Relaxed point defects in Zn2Ti3O8 (P4332)

Each is one defect in a periodic cell, named by the atoms that it adds and removes. Nearby atoms may have rearranged, and its site needn't be the most stable one. Unless it was free, the lattice is the bulk crystal's, which may come from another functional.

Fe in place of one Zn atom (FeO64Ti24Zn15, atomic moments summing to 3.8 μB), relaxed in r2SCAN:
104
Lattice="8.3751 8.3751 0 8.3751 0 -8.3751 0 8.3751 -8.3751" pbc="T T T"
Zn 14.603 14.709 -14.712
Fe 10.514 10.525 -14.618
Ti 7.414 9.421 -13.704
O 13.476 13.467 -13.73
Ti 13.718 11.618 -13.608
O 7.207 7.46 -13.468
O 9.264 9.548 -13.491
O 11.667 11.648 -13.479
Ti 11.519 13.709 -13.516
Zn 8.43 12.508 -12.508
O 7.462 9.28 -11.654
O 13.466 11.396 -11.654
O 11.397 13.467 -11.666
Ti 7.327 7.223 -11.623
O 11.369 9.557 -11.642
Ti 9.516 9.32 -11.522
O 7.446 5.375 -11.381
O 5.367 7.444 -11.376
O 9.283 7.469 -11.402
O 9.563 11.375 -11.378
Ti 11.616 11.514 -11.415
Zn 6.332 10.417 -10.523
Zn 14.709 10.415 -10.525
Zn 10.412 6.227 -10.418
Zn 10.418 14.6 -10.42
O 7.187 7.185 -9.566
O 9.304 9.565 -9.565
O 11.378 11.637 -9.568
O 7.463 3.283 -9.543
Ti 5.13 7.329 -9.529
Ti 13.505 7.327 -9.528
O 7.464 11.66 -9.543
Ti 7.219 5.131 -9.424
Ti 7.224 13.507 -9.424
Ti 9.421 3.036 -9.324
O 9.281 5.092 -9.28
O 5.372 5.367 -9.308
O 3.282 7.212 -9.29
O 11.656 7.208 -9.288
O 5.354 9.283 -9.283
O 13.726 9.285 -9.283
Ti 9.42 11.415 -9.321
O 9.282 13.47 -9.286
Zn 8.319 8.319 -8.439
Zn 4.128 4.244 -8.319
Zn 12.508 4.241 -8.318
O 9.51 3.28 -7.47
O 7.466 5.357 -7.468
O 1.189 7.192 -7.451
O 9.565 7.196 -7.451
O 5.098 7.467 -7.47
O 13.469 7.468 -7.471
O 9.541 11.654 -7.475
O 7.47 13.729 -7.469
Ti 5.248 9.519 -7.432
Ti 13.61 9.524 -7.435
Ti 3.043 7.433 -7.331
Ti 11.415 7.433 -7.332
O 7.187 0.931 -7.187
O 5.111 2.997 -7.194
Ti 9.313 5.248 -7.226
O 2.999 5.379 -7.188
O 11.37 5.374 -7.192
O 3.292 9.286 -7.202
O 7.202 9.304 -7.187
O 11.65 9.279 -7.213
O 5.121 11.37 -7.194
Ti 9.318 13.615 -7.229
Zn 6.227 6.335 -6.333
Zn 10.521 10.524 -6.232
O 5.365 1.187 -5.378
O 1.182 5.116 -5.38
O 5.096 5.092 -5.353
O 9.556 5.115 -5.38
O 3.261 7.187 -5.373
O 11.635 7.182 -5.375
O 5.381 9.562 -5.376
Ti 7.438 9.421 -5.338
Ti 5.331 3.244 -5.235
O 7.179 3.008 -5.114
O 3.277 3.28 -5.096
Ti 3.139 5.338 -5.132
O 7.21 7.465 -5.093
O 9.283 9.539 -5.099
O 7.191 11.378 -5.116
Zn 4.24 0.054 -4.246
Zn 4.245 8.433 -4.245
Zn 0.057 4.132 -4.133
O 2.997 1.183 -3.261
O 5.088 3.022 -3.278
O 3.021 5.098 -3.284
O 7.469 9.281 -3.281
Ti 7.327 7.225 -3.245
Ti 9.524 9.316 -3.14
O 1.186 2.999 -3
Ti 3.241 3.141 -3.04
O 7.446 5.377 -3.007
O 5.369 7.445 -3.001
O 9.285 7.469 -3.024
O 0.926 1.186 -1.183
O 3 3.262 -1.19
O 7.186 7.187 -1.19
O 5.374 5.368 -0.931
Zn 8.314 8.318 -0.055

Fe in place of one Zn atom (FeO64Ti24Zn15, charge +2, atomic moments summing to 3.8 μB), relaxed in r2SCAN:
104
Lattice="8.3751 8.3751 0 8.3751 0 -8.3751 0 8.3751 -8.3751" pbc="T T T"
Zn 14.578 14.698 -14.694
Fe 10.523 10.5 -14.609
Ti 7.348 9.439 -13.722
O 13.421 13.424 -13.736
Ti 13.768 11.576 -13.607
O 7.214 7.478 -13.48
O 9.316 9.707 -13.523
O 11.594 11.488 -13.541
Ti 11.507 13.753 -13.541
Zn 8.429 12.489 -12.499
O 7.506 9.289 -11.68
O 13.448 11.382 -11.685
O 11.389 13.409 -11.698
Ti 7.343 7.216 -11.624
O 11.366 9.539 -11.612
O 7.46 5.373 -11.378
O 5.384 7.45 -11.387
O 9.296 7.47 -11.4
Ti 9.528 9.321 -11.425
Ti 11.603 11.494 -11.356
O 9.564 11.372 -11.342
Zn 6.351 10.426 -10.551
Zn 14.708 10.408 -10.543
Zn 10.399 6.209 -10.397
Zn 10.428 14.575 -10.437
O 7.463 3.274 -9.554
O 7.191 7.185 -9.57
Ti 5.129 7.346 -9.544
Ti 13.501 7.32 -9.546
O 9.319 9.559 -9.533
O 11.386 11.625 -9.54
O 7.465 11.654 -9.524
Ti 9.419 3.009 -9.375
Ti 7.212 5.122 -9.42
Ti 7.206 13.509 -9.423
O 5.37 5.386 -9.299
O 3.276 7.216 -9.295
O 11.642 7.213 -9.281
O 5.368 9.298 -9.301
O 13.721 9.283 -9.294
Ti 9.396 11.441 -9.285
O 9.282 13.472 -9.275
O 9.285 5.059 -9.241
Zn 8.32 8.3 -8.429
Zn 12.501 4.234 -8.323
Zn 4.136 4.259 -8.307
O 7.458 5.35 -7.461
O 5.064 7.524 -7.469
O 13.456 7.467 -7.465
Ti 13.604 9.53 -7.459
Ti 5.315 9.553 -7.457
O 9.545 11.679 -7.45
O 7.458 13.743 -7.461
O 9.588 3.148 -7.447
O 1.183 7.222 -7.443
O 9.553 7.175 -7.425
Ti 11.427 7.444 -7.357
Ti 3.029 7.397 -7.337
O 7.184 0.938 -7.192
O 5.103 3 -7.192
Ti 9.302 5.273 -7.222
O 2.999 5.425 -7.2
O 11.364 5.366 -7.186
O 7.213 9.32 -7.198
O 11.647 9.28 -7.203
O 3.236 9.39 -7.173
O 5.142 11.382 -7.202
Ti 9.295 13.636 -7.219
Zn 6.208 6.359 -6.354
Zn 10.529 10.537 -6.221
O 5.387 1.19 -5.373
O 1.184 5.142 -5.374
O 5.084 5.126 -5.36
O 9.555 5.071 -5.39
O 3.244 7.215 -5.386
O 11.62 7.187 -5.358
O 5.396 9.558 -5.388
Ti 7.461 9.391 -5.324
Ti 5.325 3.291 -5.25
O 7.166 3.015 -5.119
O 3.278 3.306 -5.094
Ti 3.124 5.364 -5.1
O 7.219 7.459 -5.107
O 9.298 9.528 -5.102
O 7.21 11.378 -5.12
Zn 4.246 0.062 -4.239
Zn 4.246 8.442 -4.247
Zn 0.077 4.137 -4.132
O 3.007 1.186 -3.263
O 5.101 3.033 -3.288
O 3.019 5.106 -3.27
Ti 7.327 7.205 -3.25
O 7.476 9.27 -3.293
Ti 9.54 9.285 -3.146
O 1.189 2.992 -2.992
Ti 3.265 3.134 -3.039
O 7.441 5.363 -3.001
O 5.368 7.439 -3.011
O 9.29 7.445 -3.037
O 0.927 1.166 -1.195
O 3 3.253 -1.197
O 7.176 7.183 -1.198
O 5.363 5.37 -0.935
Zn 8.297 8.319 -0.065

Fe in place of one Zn atom (FeO64Ti24Zn15, charge +4, atomic moments summing to 1.9 μB), relaxed in r2SCAN:
104
Lattice="8.3751 8.3751 0 8.3751 0 -8.3751 0 8.3751 -8.3751" pbc="T T T"
Zn 14.552 14.686 -14.696
Fe 10.485 10.48 -14.646
O 13.375 13.406 -13.754
Ti 7.268 9.407 -13.732
O 9.424 9.646 -13.666
O 11.453 11.452 -13.675
Ti 13.81 11.575 -13.632
Ti 11.493 13.813 -13.554
O 7.204 7.454 -13.478
Zn 8.435 12.482 -12.503
O 7.586 9.292 -11.719
O 13.404 11.373 -11.75
O 11.373 13.377 -11.723
Ti 7.365 7.197 -11.624
O 11.373 9.542 -11.635
O 9.309 7.438 -11.372
O 5.402 7.465 -11.388
O 9.566 11.339 -11.355
O 7.466 5.365 -11.349
Ti 9.561 9.284 -11.332
Ti 11.573 11.495 -11.315
Zn 6.39 10.408 -10.575
Zn 14.686 10.432 -10.575
Zn 10.406 6.177 -10.36
Zn 10.429 14.552 -10.443
O 7.189 7.19 -9.564
Ti 13.498 7.318 -9.567
Ti 5.126 7.366 -9.556
Ti 9.404 3.018 -9.483
O 7.454 3.276 -9.55
O 9.365 9.547 -9.499
O 7.473 11.637 -9.521
O 11.391 11.618 -9.521
Ti 7.196 5.13 -9.387
Ti 7.184 13.499 -9.434
O 5.363 5.404 -9.286
O 3.273 7.202 -9.299
O 11.636 7.231 -9.277
O 5.377 9.312 -9.313
O 13.72 9.292 -9.322
Ti 9.384 11.46 -9.261
O 9.277 13.457 -9.27
O 9.291 5.032 -9.163
Zn 8.309 8.313 -8.438
Zn 4.163 4.24 -8.307
Zn 12.48 4.248 -8.315
O 13.455 7.483 -7.474
O 5.032 7.588 -7.461
Ti 13.619 9.547 -7.502
Ti 5.415 9.565 -7.469
O 7.43 13.72 -7.461
O 7.438 5.385 -7.443
O 1.173 7.191 -7.448
O 9.547 7.253 -7.385
Ti 11.459 7.491 -7.367
O 9.529 11.668 -7.435
O 9.659 3.09 -7.332
Ti 3.02 7.27 -7.347
O 7.19 0.931 -7.204
O 5.141 3.011 -7.183
O 3.003 5.389 -7.2
Ti 9.282 5.42 -7.188
O 11.339 5.397 -7.184
O 11.668 9.318 -7.219
O 7.249 9.369 -7.204
O 5.116 11.376 -7.209
Ti 9.25 13.619 -7.205
O 3.094 9.421 -7.104
Zn 6.176 6.394 -6.344
Zn 10.548 10.55 -6.206
O 5.389 1.177 -5.371
O 1.192 5.142 -5.365
O 9.54 5.117 -5.376
O 3.244 7.197 -5.397
O 11.617 7.23 -5.358
O 5.394 9.568 -5.412
Ti 5.353 3.321 -5.258
O 5.091 5.139 -5.345
Ti 7.49 9.387 -5.293
O 7.196 2.98 -5.132
O 3.306 3.306 -5.072
Ti 3.118 5.354 -5.057
O 7.229 7.476 -5.115
O 9.318 9.534 -5.085
O 7.228 11.393 -5.133
Zn 4.247 8.437 -4.269
Zn 4.24 0.071 -4.214
Zn 0.069 4.164 -4.136
O 5.136 3.032 -3.287
Ti 7.318 7.187 -3.254
O 7.481 9.277 -3.296
O 3.01 1.194 -3.236
O 3.031 5.091 -3.24
Ti 9.547 9.252 -3.135
O 1.178 3.005 -2.988
Ti 3.319 3.12 -3.023
O 7.433 5.35 -3.006
O 5.369 7.433 -3.028
O 9.29 7.431 -3.035
O 0.929 1.172 -1.186
O 2.98 3.245 -1.181
O 7.168 7.169 -1.208
O 5.347 5.369 -0.944
Zn 8.3 8.301 -0.075

Fe in place of one Zn atom (FeO64Ti24Zn15, charge -2, atomic moments summing to 3.8 μB), loosely relaxed in r2SCAN:
104
Lattice="8.3751 8.3751 0 8.3751 0 -8.3751 0 8.3751 -8.3751" pbc="T T T"
Zn 14.605 14.704 -14.706
Fe 10.494 10.497 -14.641
Ti 7.399 9.423 -13.692
O 13.474 13.462 -13.735
Ti 13.707 11.607 -13.621
O 7.2 7.459 -13.465
O 9.263 9.536 -13.484
O 11.649 11.64 -13.497
Ti 11.51 13.703 -13.53
Zn 8.42 12.522 -12.519
O 13.457 11.393 -11.657
O 11.393 13.467 -11.673
Ti 7.32 7.227 -11.612
O 7.453 9.287 -11.646
O 11.367 9.556 -11.64
Ti 9.51 9.326 -11.522
O 7.444 5.375 -11.386
O 5.363 7.442 -11.374
O 9.281 7.471 -11.4
O 9.548 11.384 -11.398
Ti 11.607 11.514 -11.425
Zn 6.329 10.423 -10.516
Zn 14.703 10.423 -10.523
Zn 10.417 6.235 -10.422
Zn 10.424 14.604 -10.427
O 7.194 7.194 -9.558
O 9.299 9.567 -9.564
O 11.377 11.64 -9.572
O 7.46 3.283 -9.544
Ti 5.134 7.329 -9.516
Ti 13.511 7.328 -9.512
O 7.463 11.663 -9.547
Ti 7.229 5.137 -9.422
Ti 7.236 13.518 -9.427
Ti 9.425 3.047 -9.339
O 9.287 5.105 -9.291
O 5.374 5.365 -9.312
O 3.282 7.204 -9.289
O 11.658 7.205 -9.289
O 5.361 9.285 -9.281
O 13.731 9.291 -9.281
Ti 9.422 11.42 -9.334
O 9.29 13.481 -9.295
Zn 8.323 8.324 -8.435
Zn 4.139 4.235 -8.332
Zn 12.524 4.234 -8.326
O 9.516 3.291 -7.468
O 7.468 5.36 -7.467
O 9.568 7.204 -7.455
O 5.109 7.457 -7.458
O 13.481 7.461 -7.461
O 9.543 11.652 -7.48
O 7.474 13.733 -7.465
O 1.193 7.195 -7.45
Ti 5.254 9.504 -7.422
Ti 13.613 9.519 -7.426
Ti 3.053 7.414 -7.322
Ti 11.42 7.427 -7.327
O 7.193 0.934 -7.182
O 5.111 2.997 -7.194
Ti 9.323 5.249 -7.237
O 3.012 5.362 -7.2
O 11.381 5.36 -7.209
O 3.301 9.284 -7.191
O 7.209 9.299 -7.182
O 11.651 9.279 -7.211
O 5.128 11.369 -7.199
Ti 9.327 13.613 -7.239
Zn 6.235 6.328 -6.325
Zn 10.516 10.519 -6.238
O 5.352 1.178 -5.365
O 1.18 5.111 -5.382
O 5.099 5.09 -5.353
O 9.55 5.123 -5.382
O 3.268 7.189 -5.367
O 11.638 7.185 -5.378
O 5.367 9.55 -5.366
Ti 7.429 9.423 -5.327
Ti 5.32 3.235 -5.233
O 7.18 3.007 -5.112
O 3.268 3.271 -5.104
Ti 3.14 5.329 -5.146
O 7.206 7.463 -5.089
O 9.283 9.546 -5.097
O 7.186 11.378 -5.116
Zn 4.229 0.045 -4.235
Zn 4.241 8.425 -4.229
Zn 0.047 4.138 -4.142
O 2.995 1.185 -3.26
O 5.088 3.019 -3.274
O 3.016 5.1 -3.285
O 7.46 9.291 -3.268
Ti 7.325 7.239 -3.236
Ti 3.233 3.148 -3.05
Ti 9.519 9.324 -3.137
O 1.179 3.013 -3.012
O 7.447 5.384 -3.009
O 5.371 7.446 -2.994
O 9.288 7.472 -3.019
O 0.928 1.19 -1.175
O 3.001 3.265 -1.186
O 7.199 7.198 -1.178
O 5.38 5.368 -0.931
Zn 8.321 8.324 -0.045

Fe in place of one Zn atom (FeO64Ti24Zn15, charge -1, atomic moments summing to 3 μB), relaxed in r2SCAN:
104
Lattice="8.3751 8.3751 0 8.3751 0 -8.3751 0 8.3751 -8.3751" pbc="T T T"
Zn 14.602 14.705 -14.704
Fe 10.508 10.497 -14.613
Ti 7.425 9.425 -13.704
O 13.467 13.462 -13.73
Ti 13.697 11.61 -13.611
O 7.205 7.465 -13.466
O 9.286 9.541 -13.456
O 11.641 11.642 -13.468
Ti 11.508 13.706 -13.514
Zn 8.426 12.514 -12.506
O 11.393 13.474 -11.661
Ti 7.321 7.227 -11.614
O 7.461 9.285 -11.647
O 11.37 9.557 -11.627
O 13.463 11.394 -11.649
Ti 9.515 9.322 -11.497
O 7.442 5.379 -11.387
O 5.366 7.445 -11.377
O 9.281 7.471 -11.392
O 9.555 11.381 -11.376
Ti 11.613 11.517 -11.417
Zn 6.332 10.423 -10.522
Zn 14.706 10.419 -10.521
Zn 10.42 6.231 -10.423
Zn 10.416 14.605 -10.42
O 7.189 7.193 -9.56
O 11.377 11.639 -9.564
O 7.46 3.288 -9.549
Ti 5.132 7.329 -9.524
Ti 13.51 7.329 -9.521
O 9.3 9.566 -9.546
O 7.461 11.663 -9.541
Ti 7.226 5.137 -9.423
Ti 7.228 13.515 -9.424
Ti 9.422 3.052 -9.346
O 9.283 5.105 -9.297
O 5.373 5.37 -9.305
O 3.282 7.204 -9.288
O 11.658 7.207 -9.288
O 5.36 9.286 -9.285
O 13.731 9.287 -9.279
Ti 9.42 11.422 -9.319
O 9.285 13.479 -9.286
Zn 8.32 8.315 -8.426
Zn 4.136 4.24 -8.323
Zn 12.511 4.24 -8.327
O 9.555 3.263 -7.492
O 7.473 5.351 -7.468
O 1.19 7.197 -7.451
O 9.566 7.186 -7.451
O 5.098 7.465 -7.464
O 13.475 7.462 -7.462
O 9.54 11.656 -7.469
O 7.47 13.732 -7.463
Ti 5.242 9.518 -7.434
Ti 13.614 9.519 -7.428
Ti 3.043 7.425 -7.331
Ti 11.417 7.428 -7.331
O 7.195 0.927 -7.183
O 5.114 2.996 -7.195
Ti 9.328 5.227 -7.241
O 3.004 5.373 -7.197
O 11.381 5.366 -7.196
O 3.274 9.284 -7.247
O 7.193 9.299 -7.186
O 11.653 9.277 -7.208
O 5.113 11.371 -7.197
Ti 9.32 13.613 -7.23
Zn 6.233 6.332 -6.336
Zn 10.519 10.519 -6.234
O 5.373 1.183 -5.369
O 1.181 5.115 -5.38
O 5.1 5.092 -5.359
O 9.553 5.106 -5.383
O 3.263 7.19 -5.378
O 11.635 7.182 -5.373
O 5.363 9.556 -5.376
Ti 7.425 9.421 -5.331
Ti 5.332 3.24 -5.237
O 7.189 3.003 -5.113
O 3.278 3.277 -5.108
Ti 3.142 5.334 -5.142
O 7.204 7.462 -5.092
O 9.277 9.543 -5.102
O 7.175 11.379 -5.113
Zn 4.239 0.053 -4.244
Zn 4.238 8.431 -4.238
Zn 0.046 4.137 -4.142
O 2.997 1.184 -3.268
O 5.092 3.021 -3.282
O 3.021 5.099 -3.289
O 7.461 9.287 -3.276
Ti 7.324 7.232 -3.241
Ti 3.24 3.144 -3.052
Ti 9.522 9.319 -3.145
O 1.183 3.007 -3.018
O 7.445 5.38 -3.007
O 5.367 7.448 -2.999
O 9.284 7.469 -3.025
O 0.928 1.193 -1.189
O 3.008 3.269 -1.202
O 7.193 7.194 -1.184
O 5.377 5.369 -0.93
Zn 8.321 8.326 -0.06

Fe in place of one Zn atom (FeO128Ti48Zn31, charge +1, atomic moments summing to 4.8 μB), relaxed in r2SCAN:
208
Lattice="8.3751 -8.3751 -8.3751 8.3751 8.3751 -8.3751 8.3751 -8.3751 8.3751" pbc="T T T"
O 15.573 0.934 -15.569
O 13.76 1.182 -13.751
O 15.594 -0.9 -13.477
O 19.775 -3.277 -11.656
O 13.469 3.02 -11.656
Ti 15.707 -1.152 -11.625
Ti 11.626 -5.237 -11.416
Ti 19.996 -5.239 -11.409
O 15.826 -2.995 -11.385
O 13.756 -0.923 -11.38
Ti 11.621 3.141 -11.411
Zn 10.412 -2.157 -10.411
Zn 18.792 -2.153 -10.411
Zn 10.413 6.223 -10.412
O 17.681 -7.187 -9.56
O 11.38 -5.121 -9.564
O 19.755 -5.119 -9.563
O 15.569 -1.184 -9.573
O 11.378 3.257 -9.563
O 15.838 -5.092 -9.54
Ti 13.512 -1.044 -9.531
Ti 15.604 -3.246 -9.422
O 13.718 -7.454 -9.277
Ti 9.427 -5.352 -9.349
Ti 17.798 -5.339 -9.318
O 9.291 -3.299 -9.261
O 17.656 -3.281 -9.282
O 13.755 -2.999 -9.311
O 11.658 -1.163 -9.291
O 13.733 0.911 -9.284
Ti 9.421 3.038 -9.321
Zn 16.694 -0.061 -8.424
Zn 12.514 -4.127 -8.332
Zn 20.878 -4.133 -8.318
Zn 12.507 4.24 -8.323
O 13.451 -9.261 -7.459
O 17.912 -5.1 -7.47
O 7.473 -3.032 -7.453
O 15.842 -3.024 -7.465
O 13.466 -0.906 -7.47
O 9.538 3.279 -7.469
Ti 13.641 -7.225 -7.433
Ti 21.979 -7.224 -7.443
O 9.588 -5.142 -7.444
O 9.56 -1.184 -7.441
Ti 13.616 1.156 -7.436
Ti 11.399 -9.349 -7.322
Ti 19.788 -9.32 -7.329
Ti 11.422 -0.935 -7.345
O 20.029 -7.469 -7.212
O 11.608 -7.444 -7.162
O 15.566 -7.441 -7.19
O 13.484 -5.382 -7.196
O 21.868 -5.377 -7.193
Ti 9.317 -3.11 -7.226
Ti 17.692 -3.142 -7.224
O 11.377 -2.999 -7.19
O 19.748 -3 -7.185
O 7.191 0.93 -7.187
O 11.651 0.907 -7.215
O 15.57 0.933 -7.188
O 13.493 3.001 -7.195
Ti 9.307 5.228 -7.224
Zn 14.597 -2.045 -6.337
Fe 10.523 -6.227 -6.227
Zn 18.9 -6.225 -6.229
Zn 10.521 2.15 -6.225
O 11.629 -9.563 -5.37
O 20.007 -9.564 -5.372
Ti 7.401 -7.322 -5.351
O 13.751 -7.191 -5.374
O 9.555 -3.268 -5.383
O 13.454 -3.301 -5.358
O 17.931 -3.258 -5.376
O 11.626 -1.185 -5.37
O 13.749 1.19 -5.38
O 9.557 5.118 -5.377
Ti 15.815 -7.345 -5.328
Ti 7.432 1.047 -5.339
Ti 5.334 -5.124 -5.236
Ti 13.734 -5.15 -5.234
Ti 5.341 3.246 -5.239
Ti 11.514 -11.415 -5.124
Ti 19.891 -11.411 -5.129
O 15.587 -9.29 -5.092
O 9.306 -7.162 -5.142
O 17.657 -7.215 -5.099
O 7.187 -5.37 -5.121
O 15.565 -5.37 -5.124
O 11.614 -5.137 -5.137
O 20.035 -5.095 -5.095
Ti 11.517 -3.016 -5.15
O 7.21 -0.912 -5.092
O 15.577 -0.913 -5.096
O 9.281 1.162 -5.099
O 7.187 3.005 -5.119
O 11.655 3.285 -5.095
Zn 12.624 -8.331 -4.236
Zn 20.99 -8.323 -4.243
Zn 12.622 0.064 -4.241
Zn 8.419 -4.236 -4.127
Zn 16.813 -4.241 -4.129
Zn 8.432 4.128 -4.134
O 19.77 -11.656 -3.281
O 7.489 -7.459 -3.298
O 15.844 -7.47 -3.284
O 11.368 -7.196 -3.267
O 19.751 -7.195 -3.256
O 13.45 -5.358 -3.296
O 11.392 -3.297 -3.301
O 19.774 -3.278 -3.28
O 7.468 0.906 -3.281
O 15.846 0.902 -3.282
O 11.374 1.182 -3.257
O 5.094 3.025 -3.278
O 13.47 3.024 -3.278
Ti 15.706 -9.531 -3.238
Ti 15.697 -1.155 -3.248
Ti 7.329 -1.146 -3.246
Ti 9.524 -7.433 -3.11
Ti 17.906 -7.436 -3.133
Ti 9.526 0.942 -3.142
O 17.932 -13.751 -2.99
O 15.828 -11.381 -2.994
O 9.297 -9.277 -3.032
O 13.751 -9.311 -2.995
O 17.661 -9.284 -3.016
O 9.559 -5.374 -2.998
O 17.94 -5.38 -3.001
Ti 11.601 -5.234 -3.016
O 7.44 -2.995 -2.999
O 15.814 -3.004 -3.011
O 5.365 -0.924 -2.995
O 9.286 -0.909 -3.025
O 13.739 -0.936 -3.004
O 17.659 -0.911 -3.025
O 9.565 2.999 -3
Zn 6.339 -6.337 -2.156
Zn 14.705 -6.337 -2.153
Zn 6.339 2.042 -2.153
Zn 10.413 -2.153 -2.045
O 17.684 -15.569 -1.178
O 15.85 -13.478 -1.156
O 15.566 -9.573 -1.182
O 9.309 -7.19 -1.184
O 17.683 -7.188 -1.18
O 7.459 -5.092 -1.162
O 11.38 -5.124 -1.185
O 15.837 -5.096 -1.172
O 7.178 -1.181 -1.184
O 15.556 -1.194 -1.195
Ti 13.502 -1.053 -1.156
Ti 5.124 -1.043 -1.153
Ti 13.505 -9.422 -1.146
Ti 15.595 -3.248 -1.053
Ti 15.598 -11.626 -1.043
Ti 7.219 -3.238 -1.044
O 13.755 -11.385 -0.924
O 11.658 -9.54 -0.912
O 13.726 -7.465 -0.909
Ti 9.405 -5.328 -0.935
O 9.28 -3.285 -0.906
O 17.652 -3.282 -0.904
O 5.37 -2.994 -0.922
O 13.746 -3.011 -0.936
O 3.273 -1.156 -0.9
O 11.654 -1.172 -0.913
O 13.725 0.909 -0.911
Zn 16.689 -8.425 -0.056
Zn 8.326 -0.056 -0.061
Zn 16.683 -0.067 -0.067
Zn 12.509 -4.128 0.064
O 9.563 -9.559 0.93
O 13.469 -9.282 0.906
Ti 13.609 -7.224 0.941
O 9.535 -5.099 0.907
O 7.466 -3.016 0.911
O 15.839 -3.024 0.909
O 1.181 -1.177 0.933
O 9.563 -1.18 0.933
O 13.469 -0.904 0.902
Ti 11.411 -9.318 1.047
O 11.651 -7.469 1.162
O 13.493 -5.376 1.181
Ti 9.315 -3.133 1.156
O 2.999 -2.99 1.182
O 11.37 -3.001 1.189
Zn 14.597 -10.411 2.042
Zn 6.218 -2.036 2.037
Zn 14.598 -2.037 2.038
Zn 10.525 -6.229 2.149
O 13.472 -11.656 3.025
O 11.631 -9.563 3.005
Ti 7.429 -7.329 3.038
O 13.75 -7.185 2.998
O 5.094 -3.28 3.02
O 9.556 -3.256 3.001
O 13.472 -3.28 3.023
Ti 5.339 -5.128 3.14
Ti 11.511 -11.409 3.246
O 9.281 -7.212 3.278
O 7.186 -5.372 3.257
O 11.655 -5.095 3.285
Zn 12.617 -8.318 4.127
Zn 8.427 -4.243 4.239
O 11.373 -7.193 5.117
Ti 9.526 -7.444 5.228
Zn 6.337 -6.337 6.223
